Relaxed structures: Fddd TiSi2(001) on P63/mcm Zr5Al3C(0001)

3 cells of TiSi2(001) on 1 of Zr5Al3C(0001), with [310] along [11-20]; the film is strained by +0.9% and +0.3% in the plane and +0.2% along its normal. The learned potential PET-MAD placed the film on the substrate, for up to three pairs of terminations. DFT then relaxed up to 6 Å on each side of the interface, with the rest of the substrate held and the rest of the film rigid, and the same atoms of each slab alone.

The interface (15 Al, 5 C, 36 Si, 18 Ti and 25 Zr atoms), relaxed in r2SCAN+rVV10:
99
Lattice="8.2969 0 0 -4.1485 7.1853 0 0 0 38.4" pbc="T T F"
Al -0.843 7.184 6.839
Al -1.653 2.865 6.851
Al 2.497 4.323 6.855
Zr 6.385 0.004 6.972
Zr 0.958 1.658 6.972
Zr -3.192 5.537 6.973
Zr 4.149 2.39 8.006
Zr 0.002 4.794 8.01
C 0 0.001 8.115
Al 4.908 0.002 9.512
Al 1.698 2.941 9.507
Al -2.452 4.246 9.505
Zr 1.857 0.001 9.639
Zr -0.925 1.609 9.643
Zr 3.224 5.58 9.643
C 0.003 0.001 11.001
Zr 4.15 2.397 11.014
Zr -0.001 4.788 11.012
Al 3.324 0 12.423
Zr 6.44 0 12.423
Zr 0.928 1.608 12.423
Al -1.662 2.879 12.423
Al 2.486 4.306 12.423
Zr -3.22 5.577 12.423
C 0 0 13.827
Zr 4.149 2.395 13.827
Zr 0 4.79 13.827
Al 4.982 0 15.124
Zr 7.362 1.602 15.195
Zr 3.216 5.562 15.22
Al 1.632 2.89 15.307
Al 5.813 4.272 15.331
Zr -2.317 7.182 15.278
Zr 4.09 2.29 16.602
Zr 0.037 4.939 16.64
C 4.112 7.145 16.732
Al 6.597 2.941 17.745
Zr 2.163 7.177 17.904
Al 3.309 0.049 18.128
Zr 0.862 1.554 18.092
Al 2.429 4.178 18.066
Zr 5.026 5.582 18.183
Zr -0.172 4.648 19.422
Zr 4.387 2.542 19.54
C 3.361 7.138 19.817
Si 1.57 2.817 20.365
Si 5.732 0.423 20.521
Ti -0.999 2.317 20.874
Si -2.501 4.735 20.917
Ti 3.144 5.062 20.885
Ti 3.047 0.024 20.969
Si 0.563 0.181 21.023
Si 0.815 5.688 21.575
Si 3.274 2.491 21.815
Ti 5.178 1.173 23.04
Si -1.739 3.634 23.035
Si -0.366 1.23 23.098
Ti 1.048 3.621 23.068
Ti -3.123 6.036 23.165
Si 2.541 6.195 23.243
Si 2.39 1.027 23.323
Si 3.74 3.979 23.406
Si -0.557 5.882 23.352
Si 3.824 1.24 25.296
Ti 0.989 1.258 25.314
Si 6.571 1.317 25.277
Si -0.385 3.597 25.261
Ti 5.208 3.648 25.324
Si 2.354 3.652 25.329
Ti 1.031 6.052 25.333
Si 3.787 5.998 25.355
Si -1.782 6.088 25.384
Si 1.691 0.011 27.434
Ti 7.233 0.049 27.428
Si 4.479 0.086 27.435
Ti 3.085 2.444 27.428
Si 5.84 2.406 27.434
Si 0.331 2.481 27.435
Ti -1.063 4.839 27.428
Si 1.691 4.801 27.434
Si 4.479 4.876 27.435
Si 5.83 0.039 29.532
Si 0.341 0.064 29.533
Si 1.682 2.434 29.532
Si 4.49 2.459 29.533
Si -2.467 4.829 29.532
Si 0.341 4.854 29.533
Ti 3.085 0.051 29.566
Ti -1.063 2.446 29.566
Ti 3.085 4.841 29.566
Si -0.318 1.139 31.634
Si 2.343 1.356 31.638
Si 3.83 3.534 31.634
Si -1.806 3.751 31.638
Si -0.318 5.929 31.634
Si 2.343 6.146 31.638
Ti 5.159 1.244 31.653
Ti 1.01 3.639 31.653
Ti -3.138 6.034 31.653

The strained slab of Fddd TiSi2(001) alone (36 Si and 18 Ti atoms), relaxed in r2SCAN+rVV10:
54
Lattice="8.2969 0 0 -4.1485 7.1853 0 0 0 24" pbc="T T F"
Ti 3.063 0.008 6.716
Si 0.229 0.158 6.72
Si 1.749 2.253 6.721
Ti -1.086 2.403 6.716
Si 4.377 2.553 6.72
Si -2.399 4.648 6.721
Ti 3.063 4.798 6.716
Si 0.229 4.948 6.72
Si 1.749 7.044 6.721
Si -0.416 1.185 8.843
Si 2.393 1.227 8.843
Ti 5.137 1.206 8.768
Si -1.756 3.622 8.843
Ti 0.988 3.601 8.768
Si 3.733 3.58 8.843
Ti -3.16 5.996 8.768
Si -0.416 5.976 8.843
Si 2.393 6.017 8.843
Si 3.752 1.169 10.939
Si 6.523 1.243 10.939
Si -0.397 3.564 10.939
Si 2.374 3.638 10.939
Si -1.774 6.034 10.939
Si 3.752 5.959 10.939
Ti 0.989 1.206 10.95
Ti 5.137 3.601 10.95
Ti 0.989 5.997 10.95
Ti 7.211 0.009 13.044
Ti 3.063 2.404 13.044
Si 5.818 2.366 13.05
Ti -1.086 4.799 13.044
Si 1.669 4.761 13.05
Si -2.479 7.156 13.05
Si 4.457 0.046 13.051
Si 0.309 2.441 13.051
Si 4.457 4.836 13.051
Si 0.319 0.024 15.149
Si 1.66 2.394 15.148
Si 4.468 2.419 15.149
Si -2.489 4.789 15.148
Si 0.319 4.814 15.149
Si 1.66 7.184 15.148
Ti 3.063 0.011 15.181
Ti -1.085 2.406 15.181
Ti 3.063 4.801 15.181
Si -0.341 1.099 17.25
Si 3.808 3.494 17.25
Si -0.341 5.889 17.25
Ti 5.137 1.204 17.269
Si 2.321 1.316 17.254
Ti 0.988 3.599 17.269
Si -1.828 3.711 17.254
Ti -3.16 5.994 17.269
Si 2.321 6.106 17.254

The interface (15 Al, 5 C, 36 Si, 18 Ti and 25 Zr atoms), relaxed in r2SCAN+rVV10:
99
Lattice="8.2969 0 0 -4.1485 7.1853 0 0 0 38.4" pbc="T T F"
Zr 4.165 2.409 6.618
Zr -0.017 4.783 6.618
C -4.147 7.183 7.645
Al 3.339 0.003 7.979
Al -1.668 2.89 8.013
Al 2.476 4.295 7.981
Zr 6.237 0.003 8.06
Zr 1.031 1.785 8.064
Zr -3.115 5.398 8.063
C -4.147 7.182 9.181
Zr 4.141 2.394 9.344
Zr 0.005 4.798 9.343
Zr 1.872 0.001 10.756
Al 4.955 0.002 10.775
Zr -0.933 1.618 10.759
Al 1.67 2.898 10.775
Al -2.474 4.287 10.773
Zr 3.216 5.566 10.758
C 0 0 12.143
Zr 4.149 2.395 12.143
Zr 0 4.79 12.143
Al 3.324 0 13.548
Zr 6.44 0 13.548
Zr 0.928 1.608 13.548
Al -1.662 2.879 13.548
Al 2.486 4.306 13.548
Zr -3.22 5.577 13.548
Zr 4.128 2.402 15.007
Zr 0.011 4.788 15.009
C -4.138 7.176 14.951
Zr -0.93 1.623 16.236
Zr 1.871 0.021 16.318
Zr 3.204 5.58 16.316
Al 4.899 0.005 16.411
Al 1.699 2.959 16.427
Al 5.819 4.287 16.424
C -4.142 7.184 17.773
Zr 4.056 2.43 18.146
Zr 0.027 4.895 18.133
Al -1.685 2.936 18.619
Zr 6.375 0.154 18.945
Zr 0.846 1.738 18.941
Al 3.254 0.083 19.083
Al 2.462 4.427 19.073
Zr -3.187 5.559 19.064
Si 3.662 3.438 21.003
Si -0.708 5.71 21.025
Si 4.863 0.946 21.115
Si 0.853 3.428 21.113
Si 7.834 0.799 21.183
Ti 6.34 3.331 21.209
Ti 2.177 0.972 21.367
Ti 2.188 5.769 21.366
Si 4.957 5.696 21.601
Si 7.02 2.107 23.308
Ti 4.23 2.164 23.3
Ti 0.118 4.582 23.309
Si 1.481 2.242 23.404
Si 2.87 4.522 23.424
Si -1.312 6.914 23.419
Si 1.483 7.026 23.413
Si 5.692 4.465 23.466
Ti 4.227 6.984 23.505
Ti 0.074 2.135 25.521
Si 2.848 2.106 25.498
Si 5.641 2.188 25.483
Si -1.267 4.502 25.521
Si 1.489 4.569 25.506
Ti 0.087 6.931 25.539
Si 2.801 6.89 25.545
Si -2.637 6.961 25.542
Ti 4.248 4.54 25.552
Si 0.777 0.91 27.641
Ti 6.319 0.948 27.635
Si 3.565 0.985 27.642
Ti 2.171 3.343 27.635
Si 4.926 3.305 27.641
Si -0.583 3.38 27.642
Ti -1.978 5.738 27.635
Si 0.777 5.7 27.641
Si 3.565 5.775 27.642
Si 4.916 0.938 29.739
Si 7.724 0.963 29.74
Si 0.768 3.333 29.739
Si 3.576 3.358 29.74
Si 4.916 5.728 29.739
Si -0.573 5.753 29.74
Ti 2.171 0.95 29.772
Ti 6.32 3.345 29.772
Ti 2.171 5.74 29.772
Si 7.064 2.038 31.841
Si 1.429 2.255 31.845
Si 2.916 4.433 31.841
Si 5.577 4.65 31.845
Si -1.232 6.828 31.841
Si 1.429 7.045 31.845
Ti 4.245 2.143 31.86
Ti 0.096 4.538 31.86
Ti 4.245 6.933 31.86
